Relaxed crystal structures

MgHfAl (P4/mmm), relaxed in r2SCAN:
{"group": "P4/mmm", "cell": {"a": 2.997, "c": 13.2}, "sites": [["Mg", "2g", 0, 0, 0.3367], ["Hf", "2h", 0.5, 0.5, 0.1519], ["Al", "1a", 0, 0, 0], ["Al", "1d", 0.5, 0.5, 0.5]]}

MgHfAl (Cmcm), relaxed in r2SCAN:
{"group": "Cmcm", "cell": {"a": 3.117, "b": 17.177, "c": 4.444}, "sites": [["Al", "4c", 0, 0.457, 0.25], ["Hf", "4c", 0, 0.0998, 0.25], ["Mg", "4c", 0, 0.2922, 0.25]]}

MgHfAl (Pmmn), relaxed in r2SCAN:
{"group": "Pmmn", "origin": 2, "cell": {"a": 3.225, "b": 4.516, "c": 8.018}, "sites": [["Hf", "2a", 0.25, 0.25, 0.8844], ["Al", "2a", 0.25, 0.25, 0.2353], ["Mg", "2b", 0.25, 0.75, 0.4561]]}

MgHfAl (Cmcm), relaxed in r2SCAN:
{"group": "Cmcm", "cell": {"a": 3.245, "b": 225.091, "c": 4.281}, "sites": [["Al", "4c", 0, 0.0034, 0.25], ["Al", "4c", 0, 0.0514, 0.25], ["Al", "4c", 0, 0.0995, 0.25], ["Al", "4c", 0, 0.1474, 0.25], ["Al", "4c", 0, 0.4793, 0.25], ["Al", "4c", 0, 0.4313, 0.25], ["Al", "4c", 0, 0.3832, 0.25], ["Al", "4c", 0, 0.5274, 0.25], ["Al", "4c", 0, 0.5755, 0.25], ["Al", "4c", 0, 0.6235, 0.25], ["Al", "4c", 0, 0.9553, 0.25], ["Al", "4c", 0, 0.9073, 0.25], ["Al", "4c", 0, 0.8593, 0.25], ["Hf", "4c", 0, 0.4922, 0.25], ["Hf", "4c", 0, 0.4441, 0.25], ["Hf", "4c", 0, 0.3961, 0.25], ["Hf", "4c", 0, 0.3482, 0.25], ["Hf", "4c", 0, 0.0162, 0.25], ["Hf", "4c", 0, 0.0643, 0.25], ["Hf", "4c", 0, 0.1123, 0.25], ["Hf", "4c", 0, 0.9682, 0.25], ["Hf", "4c", 0, 0.9201, 0.25], ["Hf", "4c", 0, 0.8721, 0.25], ["Hf", "4c", 0, 0.5402, 0.25], ["Hf", "4c", 0, 0.5883, 0.25], ["Hf", "4c", 0, 0.6364, 0.25], ["Mg", "4c", 0, 0.1598, 0.25], ["Mg", "4c", 0, 0.1742, 0.25], ["Mg", "4c", 0, 0.1885, 0.25], ["Mg", "4c", 0, 0.2029, 0.25], ["Mg", "4c", 0, 0.2174, 0.25], ["Mg", "4c", 0, 0.2319, 0.25], ["Mg", "4c", 0, 0.2464, 0.25], ["Mg", "4c", 0, 0.3333, 0.25], ["Mg", "4c", 0, 0.3188, 0.25], ["Mg", "4c", 0, 0.3043, 0.25], ["Mg", "4c", 0, 0.2898, 0.25], ["Mg", "4c", 0, 0.2753, 0.25], ["Mg", "4c", 0, 0.2609, 0.25]]}

MgHfAl (P-31m), relaxed in r2SCAN:
{"group": "P-31m", "cell": {"a": 5.392, "c": 28.304}, "sites": [["Hf", "2c", "1/3", "2/3", 0], ["Hf", "4h", "1/3", "2/3", 0.1887], ["Hf", "2e", 0, 0, 0.0459], ["Hf", "2e", 0, 0, 0.1442], ["Hf", "2e", 0, 0, 0.2378], ["Al", "6k", 0.5001, 0, 0.0947], ["Al", "6k", 0.4995, 0, 0.2782], ["Mg", "2e", 0, 0, 0.3467], ["Mg", "4h", "1/3", "2/3", 0.3669], ["Mg", "6k", 0.3289, 0, 0.4542]]}

MgHfAl (P3), relaxed in r2SCAN:
{"group": "P3", "cell": {"a": 5.349, "c": 57.115}, "sites": [["Al", "3d", 0.4983, -0.0058, 0], ["Hf", "1a", 0, 0, 0.0291], ["Al", "1c", "2/3", "1/3", 0.0379], ["Hf", "1b", "1/3", "2/3", 0.0466], ["Al", "3d", 0.836, 0.672, 0.0763], ["Hf", "1b", "1/3", "2/3", 0.0991], ["Hf", "1a", 0, 0, 0.1228], ["Hf", "1c", "2/3", "1/3", 0.1217], ["Hf", "1b", "1/3", "2/3", 0.1455], ["Al", "3d", 0.8308, 0.6615, 0.1683], ["Hf", "1b", "1/3", "2/3", 0.198], ["Al", "1a", 0, 0, 0.2068], ["Hf", "1c", "2/3", "1/3", 0.2155], ["Al", "3d", 0.1692, 0.3384, 0.2452], ["Hf", "1c", "2/3", "1/3", 0.268], ["Hf", "1a", 0, 0, 0.2907], ["Hf", "1b", "1/3", "2/3", 0.2917], ["Hf", "1c", "2/3", "1/3", 0.3145], ["Al", "3d", 0.1641, 0.3283, 0.3373], ["Hf", "1c", "2/3", "1/3", 0.3669], ["Al", "1b", "1/3", "2/3", 0.3757], ["Hf", "1a", 0, 0, 0.3846], ["Al", "3d", 0.5025, 0.0049, 0.4142], ["Hf", "1a", 0, 0, 0.437], ["Hf", "1b", "1/3", "2/3", 0.46], ["Hf", "1c", "2/3", "1/3", 0.4604], ["Hf", "1a", 0, 0, 0.4835], ["Al", "3d", 0.4992, -0.0004, 0.506], ["Hf", "1a", 0, 0, 0.5379], ["Hf", "1b", "1/3", "2/3", 0.5495], ["Hf", "1c", "2/3", "1/3", 0.5496], ["Mg", "3d", 0.3249, -0.0001, 0.5928], ["Mg", "3d", 0.667, 0, 0.6391], ["Mg", "3d", 0.3333, 0, 0.6847], ["Mg", "3d", 0.6665, 0, 0.7304], ["Mg", "3d", 0.3335, 0, 0.7758], ["Mg", "3d", 0.6667, 0, 0.8215], ["Mg", "3d", 0.3329, 0, 0.8671], ["Mg", "3d", 0.6759, 0.0014, 0.9135], ["Hf", "1b", "1/3", "2/3", 0.9566], ["Hf", "1c", "2/3", "1/3", 0.9573], ["Hf", "1a", 0, 0, 0.9716]]}

MgHfAl (Pmmn), relaxed in r2SCAN:
{"group": "Pmmn", "origin": 2, "cell": {"a": 3.237, "b": 4.295, "c": 112.645}, "sites": [["Hf", "2a", 0.25, 0.25, 0.9916], ["Hf", "2a", 0.25, 0.25, 0.8956], ["Hf", "2a", 0.25, 0.25, 0.7995], ["Hf", "2a", 0.25, 0.25, 0.7038], ["Al", "2a", 0.25, 0.25, 0.0173], ["Al", "2a", 0.25, 0.25, 0.1133], ["Al", "2a", 0.25, 0.25, 0.2094], ["Al", "2a", 0.25, 0.25, 0.3057], ["Al", "2b", 0.25, 0.75, 0.0308], ["Al", "2b", 0.25, 0.75, 0.1268], ["Al", "2b", 0.25, 0.75, 0.2228], ["Hf", "2b", 0.25, 0.75, 0.9604], ["Hf", "2b", 0.25, 0.75, 0.8643], ["Hf", "2b", 0.25, 0.75, 0.7682], ["Hf", "2b", 0.25, 0.75, 0.0564], ["Hf", "2b", 0.25, 0.75, 0.1524], ["Hf", "2b", 0.25, 0.75, 0.2485], ["Al", "2b", 0.25, 0.75, 0.9347], ["Al", "2b", 0.25, 0.75, 0.8387], ["Al", "2b", 0.25, 0.75, 0.7426], ["Al", "2a", 0.25, 0.25, 0.9212], ["Al", "2a", 0.25, 0.25, 0.8252], ["Al", "2a", 0.25, 0.25, 0.7292], ["Hf", "2a", 0.25, 0.25, 0.0877], ["Hf", "2a", 0.25, 0.25, 0.1837], ["Hf", "2a", 0.25, 0.25, 0.28], ["Mg", "2b", 0.25, 0.75, 0.3211], ["Mg", "2b", 0.25, 0.75, 0.6664], ["Mg", "2b", 0.25, 0.75, 0.3487], ["Mg", "2b", 0.25, 0.75, 0.637], ["Mg", "2b", 0.25, 0.75, 0.3774], ["Mg", "2b", 0.25, 0.75, 0.6082], ["Mg", "2b", 0.25, 0.75, 0.4062], ["Mg", "2b", 0.25, 0.75, 0.5794], ["Mg", "2b", 0.25, 0.75, 0.435], ["Mg", "2b", 0.25, 0.75, 0.5505], ["Mg", "2b", 0.25, 0.75, 0.4639], ["Mg", "2b", 0.25, 0.75, 0.5217], ["Mg", "2b", 0.25, 0.75, 0.4928]]}

MgHfAl (P3), relaxed in r2SCAN:
{"group": "P3", "cell": {"a": 5.364, "c": 37.642}, "sites": [["Al", "3d", 0.5001, 0.0003, 0], ["Hf", "1a", 0, 0, 0.0318], ["Hf", "1b", "1/3", "2/3", 0.0683], ["Hf", "1c", "2/3", "1/3", 0.0691], ["Hf", "1a", 0, 0, 0.1033], ["Al", "3d", 0.4976, -0.0048, 0.1381], ["Hf", "1a", 0, 0, 0.1831], ["Al", "1c", "2/3", "1/3", 0.1964], ["Hf", "1b", "1/3", "2/3", 0.2096], ["Al", "3d", 0.8358, 0.6716, 0.2547], ["Hf", "1b", "1/3", "2/3", 0.2891], ["Hf", "1a", 0, 0, 0.3249], ["Hf", "1c", "2/3", "1/3", 0.3241], ["Hf", "1b", "1/3", "2/3", 0.3587], ["Al", "3d", 0.8333, 0.6665, 0.3956], ["Hf", "1b", "1/3", "2/3", 0.433], ["Hf", "1a", 0, 0, 0.4665], ["Hf", "1c", "2/3", "1/3", 0.4666], ["Hf", "1b", "1/3", "2/3", 0.5035], ["Al", "3d", 0.8332, 0.6668, 0.5353], ["Hf", "1b", "1/3", "2/3", 0.5817], ["Mg", "1a", 0, 0, 0.6005], ["Mg", "1c", "2/3", "1/3", 0.6005], ["Mg", "3d", 0.3329, -0.0096, 0.6645], ["Mg", "3d", 0.667, 0.0001, 0.7333], ["Mg", "3d", 0.3335, -0.0003, 0.8019], ["Mg", "3d", 0.6758, -0.0005, 0.8707], ["Mg", "1b", "1/3", "2/3", 0.9349], ["Mg", "1c", "2/3", "1/3", 0.9349], ["Hf", "1a", 0, 0, 0.9536]]}

MgHfAl (P-6), relaxed in r2SCAN:
{"group": "P-6", "cell": {"a": 5.348, "c": 62.589}, "sites": [["Hf", "1c", "1/3", "2/3", 0], ["Hf", "1e", "2/3", "1/3", 0], ["Hf", "2g", 0, 0, 0.0212], ["Al", "6l", 0.4977, -0.0046, 0.042], ["Hf", "2g", 0, 0, 0.0691], ["Al", "2i", "2/3", "1/3", 0.0771], ["Hf", "2h", "1/3", "2/3", 0.0852], ["Al", "6l", 0.8358, 0.6715, 0.1122], ["Hf", "2h", "1/3", "2/3", 0.133], ["Hf", "2g", 0, 0, 0.1545], ["Hf", "2i", "2/3", "1/3", 0.1541], ["Hf", "2h", "1/3", "2/3", 0.1749], ["Al", "6l", 0.8333, 0.6665, 0.1971], ["Hf", "2h", "1/3", "2/3", 0.2196], ["Hf", "2g", 0, 0, 0.2399], ["Hf", "2i", "2/3", "1/3", 0.2399], ["Hf", "2h", "1/3", "2/3", 0.2621], ["Al", "6l", 0.8333, 0.6667, 0.2813], ["Hf", "2h", "1/3", "2/3", 0.309], ["Mg", "2g", 0, 0, 0.3206], ["Mg", "2i", "2/3", "1/3", 0.3206], ["Mg", "6l", 0.3331, -0.0092, 0.359], ["Mg", "2g", 0, 0, 0.4], ["Mg", "2h", "1/3", "2/3", 0.4009], ["Mg", "2i", "2/3", "1/3", 0.4], ["Mg", "6l", 0.345, 0.001, 0.4419], ["Mg", "2g", 0, 0, 0.4785], ["Mg", "1d", "1/3", "2/3", 0.5], ["Mg", "1f", "2/3", "1/3", 0.5]]}

MgHfAl (Imma), relaxed in r2SCAN:
{"group": "Imma", "cell": {"a": 5.5, "b": 5.373, "c": 7.713}, "sites": [["Mg", "4a", 0, 0, 0], ["Al", "4d", 0.25, 0.25, 0.75], ["Hf", "4e", 0, 0.25, 0.3798]]}

MgHfAl (P3), relaxed in r2SCAN:
{"group": "P3", "cell": {"a": 5.367, "c": 61.68}, "sites": [["Al", "3d", 0.4996, 0.0001, 0], ["Hf", "1a", 0, 0, 0.0189], ["Hf", "1b", "1/3", "2/3", 0.0413], ["Hf", "1c", "2/3", "1/3", 0.0413], ["Hf", "1a", 0, 0, 0.0619], ["Al", "3d", 0.5, 0, 0.0846], ["Hf", "1a", 0, 0, 0.1071], ["Hf", "1b", "1/3", "2/3", 0.1282], ["Hf", "1c", "2/3", "1/3", 0.1282], ["Hf", "1a", 0, 0, 0.1492], ["Al", "3d", 0.5001, 0.0002, 0.1719], ["Hf", "1a", 0, 0, 0.1945], ["Hf", "1b", "1/3", "2/3", 0.2152], ["Hf", "1c", "2/3", "1/3", 0.2157], ["Hf", "1a", 0, 0, 0.2371], ["Al", "3d", 0.4976, -0.0049, 0.2581], ["Hf", "1a", 0, 0, 0.2856], ["Al", "1c", "2/3", "1/3", 0.2937], ["Hf", "1b", "1/3", "2/3", 0.3017], ["Al", "3d", 0.8357, 0.6715, 0.3292], ["Hf", "1b", "1/3", "2/3", 0.3502], ["Hf", "1a", 0, 0, 0.3721], ["Hf", "1c", "2/3", "1/3", 0.3716], ["Hf", "1b", "1/3", "2/3", 0.3928], ["Al", "3d", 0.8332, 0.6664, 0.4154], ["Hf", "1b", "1/3", "2/3", 0.4381], ["Hf", "1a", 0, 0, 0.4591], ["Hf", "1c", "2/3", "1/3", 0.459], ["Hf", "1b", "1/3", "2/3", 0.4801], ["Al", "3d", 0.8334, 0.6667, 0.5027], ["Hf", "1b", "1/3", "2/3", 0.5253], ["Hf", "1a", 0, 0, 0.5461], ["Hf", "1c", "2/3", "1/3", 0.5457], ["Hf", "1b", "1/3", "2/3", 0.5684], ["Al", "3d", 0.8335, 0.667, 0.5873], ["Mg", "1b", "1/3", "2/3", 0.6179], ["Al", "1a", 0, 0, 0.6267], ["Mg", "1c", "2/3", "1/3", 0.6274], ["Mg", "3d", 0.3266, -0.0074, 0.6659], ["Mg", "1a", 0, 0, 0.7081], ["Mg", "1b", "1/3", "2/3", 0.708], ["Mg", "1c", "2/3", "1/3", 0.7078], ["Mg", "3d", 0.3335, 0.0004, 0.7503], ["Mg", "1a", 0, 0, 0.7926], ["Mg", "1b", "1/3", "2/3", 0.7923], ["Mg", "1c", "2/3", "1/3", 0.7924], ["Mg", "3d", 0.3336, -0.0001, 0.8347], ["Mg", "1a", 0, 0, 0.8769], ["Mg", "1b", "1/3", "2/3", 0.8767], ["Mg", "1c", "2/3", "1/3", 0.8768], ["Mg", "3d", 0.3282, 0, 0.9188], ["Mg", "1b", "1/3", "2/3", 0.959], ["Mg", "1c", "2/3", "1/3", 0.959], ["Mg", "1a", 0, 0, 0.969]]}

MgHfAl (Pmmn), relaxed in r2SCAN:
{"group": "Pmmn", "origin": 2, "cell": {"a": 3.24, "b": 4.287, "c": 69.2}, "sites": [["Mg", "2a", 0.25, 0.25, 0.0118], ["Mg", "2a", 0.25, 0.25, 0.0589], ["Mg", "2a", 0.25, 0.25, 0.106], ["Mg", "2a", 0.25, 0.25, 0.1533], ["Mg", "2a", 0.25, 0.25, 0.8243], ["Mg", "2a", 0.25, 0.25, 0.8711], ["Mg", "2a", 0.25, 0.25, 0.9175], ["Mg", "2a", 0.25, 0.25, 0.9646], ["Hf", "2a", 0.25, 0.25, 0.2015], ["Hf", "2a", 0.25, 0.25, 0.3573], ["Hf", "2a", 0.25, 0.25, 0.5136], ["Hf", "2a", 0.25, 0.25, 0.67], ["Hf", "2b", 0.25, 0.75, 0.2517], ["Hf", "2b", 0.25, 0.75, 0.4082], ["Hf", "2b", 0.25, 0.75, 0.5645], ["Hf", "2b", 0.25, 0.75, 0.7208], ["Al", "2a", 0.25, 0.25, 0.3155], ["Al", "2a", 0.25, 0.25, 0.4719], ["Al", "2a", 0.25, 0.25, 0.6282], ["Al", "2a", 0.25, 0.25, 0.7841], ["Al", "2b", 0.25, 0.75, 0.2936], ["Al", "2b", 0.25, 0.75, 0.4499], ["Al", "2b", 0.25, 0.75, 0.6063], ["Al", "2b", 0.25, 0.75, 0.7625]]}

MgHfAl (C2/m), no spin, relaxed in r2SCAN:
{"group": "C2/m", "cell": {"a": 10.963, "b": 3.23, "c": 87.599, "beta": 90.6}, "sites": [["Hf", "4i", 0.3371, 0, 0.0122], ["Hf", "4i", 0.3412, 0, 0.0609], ["Hf", "4i", 0.3454, 0, 0.1097], ["Hf", "4i", 0.3496, 0, 0.1584], ["Hf", "4i", 0.3537, 0, 0.2071], ["Hf", "4i", 0.3568, 0, 0.2558], ["Hf", "4i", 0.3604, 0, 0.3038], ["Hf", "4i", 0.3329, 0, 0.9634], ["Hf", "4i", 0.3288, 0, 0.9147], ["Hf", "4i", 0.3245, 0, 0.866], ["Hf", "4i", 0.3204, 0, 0.8172], ["Hf", "4i", 0.3165, 0, 0.7685], ["Hf", "4i", 0.3128, 0, 0.7195], ["Al", "4i", 0.0708, 0, 0.0122], ["Al", "4i", 0.0749, 0, 0.0609], ["Al", "4i", 0.0791, 0, 0.1097], ["Al", "4i", 0.0833, 0, 0.1584], ["Al", "4i", 0.0875, 0, 0.2071], ["Al", "4i", 0.0911, 0, 0.2559], ["Al", "4i", 0.0896, 0, 0.305], ["Al", "4i", 0.0666, 0, 0.9634], ["Al", "4i", 0.0625, 0, 0.9147], ["Al", "4i", 0.0583, 0, 0.866], ["Al", "4i", 0.0541, 0, 0.8172], ["Al", "4i", 0.05, 0, 0.7685], ["Al", "4i", 0.0467, 0, 0.72], ["Mg", "4i", 0.9665, 0, 0.3336], ["Mg", "4i", 0.7024, 0, 0.3281], ["Mg", "4i", 0.5805, 0, 0.3618], ["Mg", "4i", 0.309, 0, 0.3568], ["Mg", "4i", 0.1932, 0, 0.3902], ["Mg", "4i", 0.922, 0, 0.3848], ["Mg", "4i", 0.8049, 0, 0.4184], ["Mg", "4i", 0.5338, 0, 0.413], ["Mg", "4i", 0.4157, 0, 0.4465], ["Mg", "4i", 0.1446, 0, 0.4411], ["Mg", "4i", 0.0256, 0, 0.4746], ["Mg", "4i", 0.7546, 0, 0.4692], ["Mg", "4i", 0.3645, 0, 0.4973]]}
